Relaxed structures from a DFT study of N on O's site in amorphous Ga-Zn oxide (Ga:Zn = 5:1)

They can include metastable forms and reference structures, such as a clean host or a free molecule. Learned potentials proposed many of the starting structures, and made any amorphous part.

A periodic cell (Ga60NO101Zn12, charge -1), relaxed in r2SCAN:
174
Lattice="12.7802 0 0 0 12.7802 0 0 0 12.7802" pbc="T T T"
O 9.978 12.518 0.088
O 0.74 2.684 0.226
O 0.361 9.846 0.301
Ga 9.321 10.719 0.253
Ga 0.552 7.965 0.378
Ga 5.1 8.499 0.387
O 3.08 1.437 0.553
O 10.989 4.513 0.58
Zn 8.345 7.36 0.637
O 5.803 12.731 0.572
Ga 1.248 11.325 0.71
O 6.856 4.085 0.821
Ga 11.812 2.861 0.869
O 2.647 4.846 0.859
Ga 4.007 12.685 0.881
O 9.517 9.065 1.011
O 8.462 1.584 1.141
O 4.628 6.964 1.196
Ga 5.771 5.505 1.323
O 2.138 7.754 1.293
Zn 2.314 3.071 1.509
O 8.231 11.651 1.766
N 12.302 7.403 1.864
Ga 9.655 0.274 1.992
O 11.227 1.456 1.981
Ga 7.604 2.962 2.024
Ga 3.122 6.229 2.015
O 5.229 9.472 1.985
Ga 6.724 0.057 2.155
O 9.757 6.504 2.249
O 7.13 6.567 2.187
Ga 10.612 8.209 2.201
O 1.146 12.398 2.186
Ga 11.539 5.613 2.273
O 12.402 3.896 2.49
O 10.886 11.634 2.521
O 3.885 12.133 2.613
O 6.298 1.828 2.73
O 4.561 5.043 2.73
Ga 12.285 0.038 2.847
Ga 1.26 8.156 2.949
O 8.747 3.969 3.049
Ga 3.985 10.326 3.039
Zn 6.162 8.067 3.167
O 2.275 9.77 3.306
O 2.163 2.395 3.386
Ga 8.379 5.801 3.404
Zn 7.905 10.651 3.497
Zn 2.483 0.356 3.571
O 2.121 6.55 3.576
O 9.094 0.978 3.687
Zn 9.947 2.679 3.835
O 6.603 12.066 3.821
Ga 0.238 2.905 3.904
O 10.44 8.925 3.942
O 7.666 8.894 4.042
O 11.534 5.953 4.225
Ga 10.774 10.759 4.193
O 12.598 1.168 4.257
O 0.31 8.712 4.421
Ga 5.654 1.906 4.464
Ga 5.073 5.299 4.493
O 4.98 7.231 4.511
O 12.356 11.463 4.697
O 4.662 3.4 4.758
O 6.888 5.122 4.781
O 4.704 10.193 4.777
O 4.493 0.562 4.988
Ga 2.826 3.286 4.999
Zn 1.257 10.361 4.995
O 9.216 11.232 4.991
O 11.198 3.336 5.079
O 1.069 4.063 5.095
O 8.925 6.637 5.062
Ga 11.847 7.597 5.058
Ga 8.523 0.289 5.333
Ga 8.954 8.513 5.346
Ga 2.054 6.412 5.394
Ga 5.541 11.791 5.414
O 1.868 12.4 5.361
O 7.159 1.898 5.535
Ga 12.218 4.922 5.661
Ga 4.451 8.543 5.687
Ga 0.041 0.138 5.868
O 3.406 5.187 5.903
O 0.375 6.496 6.137
O 2.678 8.021 6.107
Ga 7.895 5.687 6.24
O 2.765 2.149 6.437
O 10.716 8.232 6.377
O 7.179 12.141 6.375
Ga 3.201 0.315 6.492
O 9.846 1.002 6.48
O 12.718 1.794 6.832
Ga 10.998 2.598 6.816
O 8.09 9.171 6.923
Ga 7.114 2.928 7.018
O 8.498 4.191 7.129
O 1.03 10.107 7.061
O 4.492 11.889 7.073
O 5.03 8.79 7.324
O 11.629 4.393 7.373
O 11.837 12.156 7.35
Ga 7.935 10.925 7.491
O 5.657 4.015 7.58
Ga 3.855 4.594 7.641
O 7.14 6.669 7.617
Ga 1.76 8.536 7.627
Ga 1.422 2.168 7.851
O 2.063 0.393 8.079
Ga 11.232 8.048 8.124
Ga 6.634 8.506 8.065
Ga 10.373 0.245 8.208
Ga 12.543 10.751 8.237
O 2.37 3.783 8.358
O 0.257 7.757 8.485
O 7.652 2.154 8.585
O 10.395 2.197 8.58
Ga 6.241 5.489 8.726
O 6.604 10.492 8.745
O 9.204 11.611 8.659
Ga 5.087 11.546 8.782
O 4.458 5.889 8.854
O 11.138 9.694 8.938
Ga 11.589 5.222 9.011
O 10.426 6.643 8.971
Zn 8.884 3.641 9.133
O 2.615 8.164 9.212
O 0.441 2.553 9.618
Ga 2.067 12.193 9.611
O 5.285 0.378 9.694
O 3.498 11.004 9.662
O 5.929 7.961 9.813
O 8.467 8.734 9.822
O 0.659 11.034 9.838
Ga 6.736 1.448 9.943
O 0.433 5.4 9.891
O 11.267 0.329 9.975
Ga 1.572 3.974 10.033
O 7.477 5.049 9.986
Ga 9.584 10.278 10.011
Ga 11.457 2.251 10.134
Zn 8.809 6.836 10.118
Ga 1.246 7.105 10.065
Ga 4.121 7.444 10.051
O 10.628 4.17 10.223
O 2.484 0.764 10.774
Zn 4.064 1.87 10.795
O 5.785 2.706 10.915
O 2.796 6.307 10.923
Ga 6.939 9.216 10.937
O 7.942 0.657 11.079
O 2.91 3.486 11.149
Zn 12.591 9.772 11.109
O 0.222 7.886 11.361
Ga 3.866 10.401 11.356
O 5.676 10.605 11.358
O 10.843 10.598 11.428
O 8.257 10.625 11.513
Ga 6.746 4.119 11.638
O 8.547 3.369 11.652
O 3.922 8.62 11.712
Ga 11.395 12.425 11.659
Zn 6.839 12.04 11.83
Ga 9.879 4.684 11.938
O 9.102 6.317 11.94
O 10.935 2.024 11.962
Ga 3.504 5.014 12.011
O 5.321 5.289 12.094
Ga 1.53 1.253 12.248
Ga 9.07 1.605 12.167
O 0.333 12.579 12.355
O 6.825 8.282 12.551
O 3.016 11.335 12.755

A periodic cell (Ga60NO101Zn12, charge -1), relaxed in HSE06:
174
Lattice="12.7802 0 0 0 12.7802 0 0 0 12.7802" pbc="T T T"
O 9.99 12.508 0.096
O 0.737 2.676 0.216
O 0.371 9.841 0.289
Ga 9.328 10.723 0.261
Ga 0.54 7.963 0.381
Ga 5.096 8.49 0.392
O 3.069 1.418 0.563
O 10.996 4.517 0.574
Zn 8.348 7.378 0.626
O 5.798 12.719 0.595
Ga 1.251 11.322 0.689
O 6.837 4.08 0.824
Ga 11.814 2.866 0.863
O 2.66 4.836 0.855
Ga 4.003 12.677 0.893
O 9.529 9.073 1.021
O 8.485 1.601 1.143
O 4.611 6.948 1.163
Ga 5.764 5.507 1.322
O 2.119 7.739 1.296
Zn 2.309 3.063 1.501
O 8.239 11.67 1.772
O 11.25 1.436 1.941
N 12.293 7.4 1.867
Ga 9.661 0.289 1.997
Ga 7.594 2.96 2.014
Ga 3.116 6.224 2.007
O 5.205 9.45 1.993
Ga 6.724 0.049 2.171
O 7.124 6.573 2.178
Ga 10.608 8.205 2.215
O 1.135 12.366 2.178
Ga 11.537 5.612 2.275
O 9.755 6.502 2.259
O 12.388 3.89 2.49
O 10.886 11.647 2.542
O 3.864 12.114 2.616
O 6.314 1.817 2.742
O 4.56 5.063 2.73
Ga 12.283 0.052 2.813
Ga 1.258 8.142 2.953
O 8.708 3.979 3.057
Ga 3.978 10.316 3.052
Zn 6.164 8.071 3.182
O 2.279 9.742 3.329
O 2.147 2.385 3.38
Ga 8.364 5.812 3.4
Zn 7.921 10.66 3.51
Zn 2.459 0.343 3.563
O 2.125 6.543 3.576
O 9.094 0.988 3.696
O 6.589 12.042 3.817
Zn 9.866 2.717 3.913
Ga 0.22 2.891 3.898
O 10.435 8.933 3.947
O 7.675 8.897 4.042
O 12.595 1.15 4.243
O 11.529 5.939 4.231
Ga 10.785 10.761 4.199
O 0.3 8.689 4.417
Ga 5.655 1.915 4.471
Ga 5.057 5.305 4.494
O 4.971 7.237 4.517
O 4.645 3.401 4.731
O 12.358 11.439 4.733
O 6.866 5.14 4.787
O 4.703 10.192 4.785
O 4.507 0.565 4.99
Ga 2.815 3.268 4.986
Zn 1.245 10.339 5.001
O 9.228 11.241 4.99
O 11.197 3.322 5.09
O 1.061 4.042 5.083
O 8.906 6.636 5.059
Ga 11.85 7.576 5.065
Ga 8.541 0.284 5.341
Ga 8.956 8.507 5.345
Ga 2.06 6.415 5.392
Ga 5.543 11.794 5.413
O 1.87 12.403 5.363
O 7.152 1.908 5.548
Ga 12.227 4.909 5.66
Ga 4.442 8.547 5.689
Ga 0.046 0.128 5.86
O 3.404 5.186 5.903
O 0.382 6.478 6.127
O 2.675 8.015 6.118
Ga 7.874 5.695 6.239
O 2.773 2.146 6.43
O 10.716 8.208 6.377
O 7.191 12.136 6.363
Ga 3.206 0.314 6.484
O 9.851 1.002 6.489
O 12.735 1.788 6.819
Ga 11.024 2.587 6.827
O 8.091 9.172 6.919
Ga 7.107 2.933 7.031
O 8.477 4.205 7.128
O 1.028 10.095 7.071
O 4.5 11.899 7.069
O 5.028 8.779 7.32
O 11.638 4.39 7.374
O 11.852 12.169 7.365
Ga 7.939 10.924 7.486
O 5.651 4.019 7.585
Ga 3.855 4.603 7.639
O 7.133 6.674 7.62
Ga 1.761 8.531 7.636
Ga 1.433 2.162 7.841
O 2.08 0.399 8.079
Ga 11.245 8.045 8.121
Ga 6.627 8.513 8.061
Ga 10.38 0.241 8.213
Ga 12.546 10.753 8.237
O 2.383 3.771 8.354
O 0.265 7.741 8.482
O 7.652 2.169 8.595
O 10.405 2.193 8.577
Ga 6.24 5.491 8.726
O 6.599 10.499 8.721
O 9.211 11.603 8.654
Ga 5.091 11.562 8.778
O 4.46 5.894 8.851
O 11.146 9.691 8.927
Ga 11.599 5.219 9.01
O 10.443 6.643 8.971
Zn 8.882 3.659 9.123
O 2.612 8.164 9.218
O 0.435 2.556 9.603
Ga 2.07 12.199 9.608
O 5.289 0.402 9.666
O 3.507 11.024 9.666
O 5.929 7.978 9.811
O 8.469 8.748 9.833
O 0.668 11.037 9.831
O 0.444 5.393 9.886
O 11.259 0.333 9.983
Ga 6.742 1.454 9.95
Ga 1.572 3.963 10.02
O 7.471 5.05 9.986
Ga 4.124 7.455 10.046
Ga 9.589 10.28 10.011
Ga 11.457 2.249 10.131
Zn 8.831 6.852 10.121
Ga 1.252 7.099 10.072
O 10.625 4.174 10.217
O 2.478 0.772 10.77
Zn 4.062 1.882 10.763
O 5.791 2.705 10.919
O 2.81 6.321 10.926
Ga 6.937 9.229 10.938
O 7.939 0.672 11.096
O 2.911 3.498 11.138
Zn 12.596 9.766 11.102
O 5.689 10.631 11.328
O 0.227 7.877 11.364
Ga 3.885 10.416 11.351
O 10.848 10.598 11.415
O 8.265 10.628 11.527
Ga 6.743 4.12 11.636
O 8.546 3.388 11.668
O 3.942 8.642 11.708
Ga 11.393 12.42 11.659
Ga 9.885 4.689 11.935
O 9.115 6.324 11.938
Zn 6.857 12.043 11.86
O 10.926 2.036 11.952
Ga 3.507 5.019 12.007
O 5.322 5.279 12.091
Ga 1.533 1.245 12.249
Ga 9.072 1.626 12.169
O 0.334 12.576 12.347
O 6.82 8.303 12.551
O 3.02 11.339 12.747
